Relaxed structures from a DFT study of Ru(C2H5)Cp(CO) adsorbed on Ru(0001)

They can include metastable forms and reference structures, such as a clean host or a free molecule. Learned potentials proposed many of the starting structures, and made any amorphous part.

A slab (C8H10ORu101), relaxed in rev-vdW-DF2 with the first 50 atoms held:
120
Lattice="13.5531 0 0 -6.7765 11.7373 0 0 0 25" pbc="T T F"
Ru 0 1.565 6
Ru 2.711 1.565 6
Ru 5.421 1.565 6
Ru 8.132 1.565 6
Ru 10.842 1.565 6
Ru -1.355 3.912 6
Ru 1.355 3.912 6
Ru 4.066 3.912 6
Ru 6.777 3.912 6
Ru 9.487 3.912 6
Ru -2.711 6.26 6
Ru 0 6.26 6
Ru 2.711 6.26 6
Ru 5.421 6.26 6
Ru 8.132 6.26 6
Ru -4.066 8.607 6
Ru -1.355 8.607 6
Ru 1.355 8.607 6
Ru 4.066 8.607 6
Ru 6.776 8.607 6
Ru -5.421 10.955 6
Ru -2.711 10.955 6
Ru 0 10.955 6
Ru 2.711 10.955 6
Ru 5.421 10.955 6
Ru 1.355 0.782 8.138
Ru 4.066 0.782 8.138
Ru 6.777 0.782 8.138
Ru 9.487 0.782 8.138
Ru 12.198 0.782 8.138
Ru 0 3.13 8.138
Ru 2.711 3.13 8.138
Ru 5.421 3.13 8.138
Ru 8.132 3.13 8.138
Ru 10.843 3.13 8.138
Ru -1.355 5.477 8.138
Ru 1.355 5.477 8.138
Ru 4.066 5.477 8.138
Ru 6.777 5.477 8.138
Ru 9.487 5.477 8.138
Ru -2.711 7.825 8.138
Ru 0 7.825 8.138
Ru 2.711 7.825 8.138
Ru 5.421 7.825 8.138
Ru 8.132 7.825 8.138
Ru -4.066 10.172 8.138
Ru -1.355 10.172 8.138
Ru 1.355 10.172 8.138
Ru 4.066 10.172 8.138
Ru 6.777 10.172 8.138
Ru -5.446 10.964 10.24
Ru -0.017 1.569 10.253
Ru 2.711 1.562 10.271
Ru 5.423 1.563 10.282
Ru 8.127 1.565 10.278
Ru 10.838 1.565 10.275
Ru -1.354 3.915 10.271
Ru 1.356 3.918 10.264
Ru 4.069 3.916 10.271
Ru 6.778 3.916 10.276
Ru 9.491 3.912 10.278
Ru -2.708 6.257 10.272
Ru 0.003 6.26 10.278
Ru 2.709 6.258 10.272
Ru 5.425 6.261 10.269
Ru 8.131 6.253 10.282
Ru -4.067 8.603 10.258
Ru -1.348 8.61 10.278
Ru 1.356 8.608 10.27
Ru 4.075 8.611 10.277
Ru 6.777 8.637 10.292
Ru -2.704 10.948 10.28
Ru 0.005 10.95 10.293
Ru 2.702 10.957 10.267
Ru 5.43 10.952 10.274
Ru 1.354 0.85 12.325
Ru 4.06 0.82 12.348
Ru 6.792 0.796 12.34
Ru 9.496 0.785 12.338
Ru 12.187 0.795 12.339
Ru 0.005 3.127 12.326
Ru 2.719 3.142 12.329
Ru 5.419 3.139 12.34
Ru 8.135 3.13 12.341
Ru 10.857 3.119 12.338
Ru -1.354 5.472 12.342
Ru 1.357 5.473 12.339
Ru 4.07 5.486 12.34
Ru 6.773 5.459 12.333
Ru 9.5 5.46 12.336
Ru -2.681 7.776 12.314
Ru 0.016 7.81 12.337
Ru 2.708 7.812 12.341
Ru 5.388 7.791 12.348
Ru 1.391 10.163 12.337
Ru 8.153 7.789 12.356
Ru -4.017 10.145 12.362
Ru -1.311 10.169 12.389
Ru 4.038 10.184 12.353
Ru 6.861 10.188 12.63
H 5.35 9.393 13.378
C -3.211 10.442 14.153
H 8.661 7.879 14.288
C 7.348 9.678 14.591
O -2.112 10.231 14.65
Ru -4.948 11.342 14.564
H 1.563 2.593 15.003
C 7.867 8.319 14.979
H 7.057 7.583 15.109
H 6.464 9.912 15.206
C 1.682 1.661 15.551
H 3.914 1.415 15.665
H -0.442 1.036 15.926
C 2.921 1.046 15.908
H 8.447 8.353 15.923
C 0.621 0.847 16.055
C -4.155 11.597 16.666
C -5.566 11.483 16.756
H -3.421 10.907 17.076
H -6.108 10.687 17.259

A slab (C8H10ORu101), relaxed in rev-vdW-DF2 with the first 50 atoms held:
120
Lattice="13.5531 0 0 -6.7765 11.7373 0 0 0 25" pbc="T T F"
Ru 0 1.565 6
Ru 2.711 1.565 6
Ru 5.421 1.565 6
Ru 8.132 1.565 6
Ru 10.842 1.565 6
Ru -1.355 3.912 6
Ru 1.355 3.912 6
Ru 4.066 3.912 6
Ru 6.777 3.912 6
Ru 9.487 3.912 6
Ru -2.711 6.26 6
Ru 0 6.26 6
Ru 2.711 6.26 6
Ru 5.421 6.26 6
Ru 8.132 6.26 6
Ru -4.066 8.607 6
Ru -1.355 8.607 6
Ru 1.355 8.607 6
Ru 4.066 8.607 6
Ru 6.776 8.607 6
Ru -5.421 10.955 6
Ru -2.711 10.955 6
Ru 0 10.955 6
Ru 2.711 10.955 6
Ru 5.421 10.955 6
Ru 1.355 0.782 8.138
Ru 4.066 0.782 8.138
Ru 6.777 0.782 8.138
Ru 9.487 0.782 8.138
Ru 12.198 0.782 8.138
Ru 0 3.13 8.138
Ru 2.711 3.13 8.138
Ru 5.421 3.13 8.138
Ru 8.132 3.13 8.138
Ru 10.843 3.13 8.138
Ru -1.355 5.477 8.138
Ru 1.355 5.477 8.138
Ru 4.066 5.477 8.138
Ru 6.777 5.477 8.138
Ru 9.487 5.477 8.138
Ru -2.711 7.825 8.138
Ru 0 7.825 8.138
Ru 2.711 7.825 8.138
Ru 5.421 7.825 8.138
Ru 8.132 7.825 8.138
Ru -4.066 10.172 8.138
Ru -1.355 10.172 8.138
Ru 1.355 10.172 8.138
Ru 4.066 10.172 8.138
Ru 6.777 10.172 8.138
Ru -0.003 1.563 10.267
Ru 2.71 1.562 10.271
Ru 5.422 1.572 10.289
Ru 8.132 1.567 10.267
Ru 10.846 1.562 10.274
Ru -1.354 3.913 10.274
Ru 1.354 3.913 10.268
Ru 4.063 3.909 10.273
Ru 6.766 3.909 10.299
Ru 9.485 3.91 10.276
Ru -2.709 6.256 10.277
Ru -0.005 6.263 10.28
Ru 2.705 6.27 10.254
Ru 5.419 6.255 10.269
Ru 8.139 6.258 10.277
Ru -4.069 8.606 10.279
Ru -1.356 8.607 10.273
Ru 1.355 8.611 10.275
Ru 4.064 8.605 10.275
Ru 6.776 8.607 10.273
Ru -5.422 10.954 10.273
Ru -2.709 10.952 10.278
Ru 0.004 10.952 10.277
Ru 2.713 10.956 10.273
Ru 5.422 10.959 10.274
Ru 4.048 0.737 12.341
Ru 6.807 0.736 12.323
Ru 1.351 0.777 12.334
Ru 9.488 0.781 12.341
Ru 12.203 0.783 12.342
Ru -0.002 3.128 12.329
Ru 2.668 3.097 12.348
Ru 8.188 3.119 12.335
Ru 10.844 3.126 12.343
Ru -1.353 5.47 12.342
Ru 1.341 5.493 12.337
Ru 9.506 5.471 12.336
Ru -2.705 7.823 12.338
Ru 0.005 7.823 12.342
Ru 2.708 7.836 12.337
Ru 8.149 7.844 12.332
Ru 5.411 7.869 12.326
Ru -4.073 10.172 12.341
Ru -1.356 10.167 12.336
Ru 1.365 10.165 12.341
Ru 4.069 10.176 12.339
Ru 6.782 10.175 12.339
Ru 4.041 5.508 12.413
Ru 6.82 5.522 12.376
Ru 5.41 3.058 12.496
H 6.437 2.635 13.905
C 5.158 5.276 14.072
O 6.212 5.738 14.531
Ru 3.818 3.905 14.571
C 5.596 2.765 14.811
H 4.734 0.75 14.991
H 0.931 2.824 15.042
H 1.241 5.513 15.084
H 6.472 0.84 15.346
C 5.514 1.384 15.446
H 6.274 3.417 15.391
C 1.738 3.367 15.529
C 1.903 4.783 15.55
C 2.809 2.785 16.262
C 3.066 5.085 16.331
H 2.947 1.723 16.437
H 5.302 1.466 16.525
H 3.453 6.081 16.535
C 3.621 3.856 16.786
H 4.498 3.748 17.419

A slab (C8H10ORu101), relaxed in rev-vdW-DF2 with the first 50 atoms held:
120
Lattice="13.5531 0 0 -6.7765 11.7373 0 0 0 25" pbc="T T F"
Ru 0 1.565 6
Ru 2.711 1.565 6
Ru 5.421 1.565 6
Ru 8.132 1.565 6
Ru 10.842 1.565 6
Ru -1.355 3.912 6
Ru 1.355 3.912 6
Ru 4.066 3.912 6
Ru 6.777 3.912 6
Ru 9.487 3.912 6
Ru -2.711 6.26 6
Ru 0 6.26 6
Ru 2.711 6.26 6
Ru 5.421 6.26 6
Ru 8.132 6.26 6
Ru -4.066 8.607 6
Ru -1.355 8.607 6
Ru 1.355 8.607 6
Ru 4.066 8.607 6
Ru 6.776 8.607 6
Ru -5.421 10.955 6
Ru -2.711 10.955 6
Ru 0 10.955 6
Ru 2.711 10.955 6
Ru 5.421 10.955 6
Ru 1.355 0.782 8.138
Ru 4.066 0.782 8.138
Ru 6.777 0.782 8.138
Ru 9.487 0.782 8.138
Ru 12.198 0.782 8.138
Ru 0 3.13 8.138
Ru 2.711 3.13 8.138
Ru 5.421 3.13 8.138
Ru 8.132 3.13 8.138
Ru 10.843 3.13 8.138
Ru -1.355 5.477 8.138
Ru 1.355 5.477 8.138
Ru 4.066 5.477 8.138
Ru 6.777 5.477 8.138
Ru 9.487 5.477 8.138
Ru -2.711 7.825 8.138
Ru 0 7.825 8.138
Ru 2.711 7.825 8.138
Ru 5.421 7.825 8.138
Ru 8.132 7.825 8.138
Ru -4.066 10.172 8.138
Ru -1.355 10.172 8.138
Ru 1.355 10.172 8.138
Ru 4.066 10.172 8.138
Ru 6.777 10.172 8.138
Ru 2.708 6.246 10.244
Ru 0.002 1.567 10.277
Ru 2.71 1.566 10.271
Ru 5.419 1.563 10.279
Ru 8.128 1.572 10.278
Ru 10.841 1.572 10.278
Ru -1.358 3.916 10.281
Ru 1.351 3.91 10.276
Ru 4.066 3.911 10.276
Ru 6.777 3.917 10.279
Ru 9.485 3.919 10.268
Ru -2.712 6.26 10.271
Ru -0.002 6.257 10.276
Ru 5.419 6.259 10.278
Ru 8.128 6.262 10.271
Ru -4.069 8.605 10.279
Ru -1.359 8.613 10.277
Ru 1.367 8.606 10.283
Ru 4.057 8.603 10.261
Ru 6.772 8.611 10.282
Ru -5.42 10.954 10.276
Ru -2.711 10.954 10.276
Ru 0.002 10.955 10.273
Ru 2.705 10.954 10.273
Ru 5.427 10.96 10.258
Ru 1.355 0.781 12.34
Ru 4.065 0.781 12.34
Ru 6.74 0.801 12.334
Ru 12.235 0.796 12.327
Ru -0.001 3.136 12.342
Ru 2.711 3.133 12.339
Ru 5.42 3.132 12.343
Ru 8.12 3.159 12.334
Ru 10.849 3.156 12.333
Ru -1.361 5.465 12.338
Ru 1.363 5.467 12.331
Ru 4.056 5.458 12.327
Ru 6.781 5.469 12.34
Ru 9.485 5.484 12.345
Ru -2.727 7.825 12.334
Ru 8.136 7.826 12.339
Ru -4.066 10.174 12.344
Ru -1.366 10.185 12.334
Ru 6.79 10.186 12.333
Ru 9.479 0.833 12.365
Ru -0.016 7.824 12.352
Ru 2.693 7.808 12.36
Ru 5.409 7.836 12.37
Ru 1.37 10.131 12.424
Ru 4.088 10.185 12.386
C 2.812 10.903 13.99
H -0.37 7.878 14.439
O 9.522 0.318 14.475
H 5.749 7.562 14.527
Ru 2.925 9.051 14.595
H 0.41 10.185 14.894
C 4.907 7.947 15.131
H 3.622 6.124 15.406
C 0.924 9.362 15.417
C 0.038 8.136 15.454
H 5.537 10.068 15.546
C 3.842 7.157 15.663
C 4.851 9.248 15.745
H 0.531 7.221 15.809
H -0.867 8.309 16.067
H 1.118 9.735 16.435
C 3.134 7.97 16.589
C 3.775 9.251 16.675
H 2.27 7.655 17.167
H 3.477 10.082 17.307

A slab (C8H10ORu101), relaxed in rev-vdW-DF2 with the first 50 atoms held:
120
Lattice="13.5531 0 0 -6.7765 11.7373 0 0 0 25" pbc="T T F"
Ru 0 1.565 6
Ru 2.711 1.565 6
Ru 5.421 1.565 6
Ru 8.132 1.565 6
Ru 10.842 1.565 6
Ru -1.355 3.912 6
Ru 1.355 3.912 6
Ru 4.066 3.912 6
Ru 6.777 3.912 6
Ru 9.487 3.912 6
Ru -2.711 6.26 6
Ru 0 6.26 6
Ru 2.711 6.26 6
Ru 5.421 6.26 6
Ru 8.132 6.26 6
Ru -4.066 8.607 6
Ru -1.355 8.607 6
Ru 1.355 8.607 6
Ru 4.066 8.607 6
Ru 6.776 8.607 6
Ru -5.421 10.955 6
Ru -2.711 10.955 6
Ru 0 10.955 6
Ru 2.711 10.955 6
Ru 5.421 10.955 6
Ru 1.355 0.782 8.138
Ru 4.066 0.782 8.138
Ru 6.777 0.782 8.138
Ru 9.487 0.782 8.138
Ru 12.198 0.782 8.138
Ru 0 3.13 8.138
Ru 2.711 3.13 8.138
Ru 5.421 3.13 8.138
Ru 8.132 3.13 8.138
Ru 10.843 3.13 8.138
Ru -1.355 5.477 8.138
Ru 1.355 5.477 8.138
Ru 4.066 5.477 8.138
Ru 6.777 5.477 8.138
Ru 9.487 5.477 8.138
Ru -2.711 7.825 8.138
Ru 0 7.825 8.138
Ru 2.711 7.825 8.138
Ru 5.421 7.825 8.138
Ru 8.132 7.825 8.138
Ru -4.066 10.172 8.138
Ru -1.355 10.172 8.138
Ru 1.355 10.172 8.138
Ru 4.066 10.172 8.138
Ru 6.777 10.172 8.138
Ru 6.755 3.919 10.242
Ru 0 1.566 10.276
Ru 2.711 1.566 10.277
Ru 5.414 1.578 10.269
Ru 8.139 1.555 10.256
Ru 10.845 1.568 10.284
Ru -1.356 3.907 10.295
Ru 1.352 3.912 10.281
Ru 4.068 3.91 10.274
Ru 9.493 3.912 10.27
Ru -2.71 6.261 10.278
Ru -0.005 6.259 10.278
Ru 2.704 6.264 10.277
Ru 5.417 6.266 10.274
Ru 8.125 6.257 10.281
Ru -4.068 8.612 10.275
Ru -1.354 8.612 10.277
Ru 1.357 8.608 10.277
Ru 4.068 8.606 10.276
Ru 6.775 8.612 10.268
Ru -0.004 10.948 10.28
Ru -5.422 10.956 10.277
Ru -2.71 10.956 10.274
Ru 2.711 10.954 10.277
Ru 5.424 10.958 10.28
Ru 9.513 0.739 12.323
Ru 1.359 0.782 12.345
Ru 4.046 0.787 12.334
Ru 6.775 0.768 12.343
Ru 12.208 0.771 12.344
Ru 0.022 3.128 12.344
Ru 2.717 3.128 12.342
Ru 8.136 3.109 12.347
Ru -1.344 5.493 12.341
Ru 1.362 5.475 12.344
Ru 4.037 5.487 12.337
Ru 9.503 5.524 12.331
Ru -2.714 7.831 12.34
Ru -0.002 7.825 12.341
Ru 2.719 7.823 12.343
Ru 5.42 7.832 12.334
Ru 8.138 7.839 12.334
Ru -4.062 10.175 12.344
Ru -1.362 10.163 12.34
Ru 1.362 10.162 12.341
Ru 4.066 10.167 12.342
Ru 6.777 10.171 12.345
Ru 5.434 3.146 12.387
Ru 10.861 3.139 12.39
Ru 6.773 5.475 12.358
H 7.146 1.079 14.169
C 8.84 3.393 14.23
Ru 6.973 3.826 14.618
O 9.979 3.306 14.66
H 6.36 6.859 14.828
H 5.571 1.494 14.993
C 6.65 1.704 14.991
H 4.324 5.155 15.386
C 6.437 5.934 15.396
C 5.354 5.054 15.723
C 7.615 5.441 16.04
H 8.604 5.89 15.983
C 7.335 1.113 16.224
H 8.419 1.302 16.219
H 7.185 0.021 16.253
C 5.865 4.028 16.566
C 7.263 4.268 16.78
H 5.284 3.208 16.981
H 6.918 1.522 17.156
H 7.936 3.678 17.396
